Relaxed crystal structures

BaGaSi5O2N7 (P1), relaxed in r2SCAN:
{"group": "P1", "cell": {"a": 4.912, "b": 6.81, "c": 6.863, "alpha": 74.13, "beta": 69.67, "gamma": 69.08}, "sites": [["Ba", "1a", 0, 0, 0], ["Ga", "1a", 0.6321, 0.5032, 0.1532], ["Si", "1a", 0.1298, 0.3058, 0.3428], ["Si", "1a", 0.2949, 0.8322, 0.4851], ["Si", "1a", 0.3144, 0.4345, 0.8587], ["Si", "1a", 0.6237, 0.1129, 0.5455], ["Si", "1a", 0.8041, 0.6282, 0.6616], ["O", "1a", 0.4161, 0.7621, 0.2516], ["O", "1a", 0.8839, 0.4777, 0.4907], ["N", "1a", 0.0201, 0.0746, 0.4641], ["N", "1a", 0.0578, 0.415, 0.1046], ["N", "1a", 0.1256, 0.6548, 0.6886], ["N", "1a", 0.4424, 0.196, 0.7787], ["N", "1a", 0.4951, 0.268, 0.3307], ["N", "1a", 0.5884, 0.5198, 0.8874], ["N", "1a", 0.5797, 0.8655, 0.5573]]}

RaAlSi5O2N7 (P1), relaxed in r2SCAN:
{"group": "P1", "cell": {"a": 4.906, "b": 6.788, "c": 6.842, "alpha": 74.27, "beta": 69.6, "gamma": 69.08}, "sites": [["Ra", "1a", 0, 0, 0], ["Al", "1a", 0.6393, 0.5159, 0.153], ["Si", "1a", 0.1379, 0.3196, 0.3404], ["Si", "1a", 0.3053, 0.8423, 0.4824], ["Si", "1a", 0.3211, 0.4484, 0.8602], ["Si", "1a", 0.6323, 0.1279, 0.5418], ["Si", "1a", 0.8088, 0.6413, 0.6639], ["O", "1a", 0.4378, 0.7595, 0.2536], ["O", "1a", 0.8899, 0.485, 0.4967], ["N", "1a", 0.0321, 0.085, 0.4559], ["N", "1a", 0.056, 0.4328, 0.1046], ["N", "1a", 0.1322, 0.6682, 0.6884], ["N", "1a", 0.457, 0.2097, 0.7773], ["N", "1a", 0.5028, 0.2871, 0.3276], ["N", "1a", 0.5885, 0.5396, 0.8933], ["N", "1a", 0.5891, 0.8788, 0.5536]]}

BaAlGe5O2N7 (P1), relaxed in r2SCAN:
{"group": "P1", "cell": {"a": 5.133, "b": 7.07, "c": 7.128, "alpha": 75.01, "beta": 69.24, "gamma": 68.86}, "sites": [["Ba", "1a", 0, 0, 0], ["Al", "1a", 0.595, 0.5303, 0.1261], ["Ge", "1a", 0.0946, 0.3364, 0.3102], ["Ge", "1a", 0.2665, 0.853, 0.4531], ["Ge", "1a", 0.2778, 0.4611, 0.8358], ["Ge", "1a", 0.5871, 0.1484, 0.5155], ["Ge", "1a", 0.7603, 0.6583, 0.6435], ["O", "1a", 0.3892, 0.7683, 0.2145], ["O", "1a", 0.8042, 0.4851, 0.4872], ["N", "1a", -0.007, 0.0968, 0.4115], ["N", "1a", -0.0076, 0.4585, 0.0794], ["N", "1a", 0.0893, 0.6837, 0.6647], ["N", "1a", 0.3985, 0.206, 0.7698], ["N", "1a", 0.4646, 0.3111, 0.2939], ["N", "1a", 0.528, 0.5667, 0.8799], ["N", "1a", 0.5602, 0.8938, 0.5108]]}
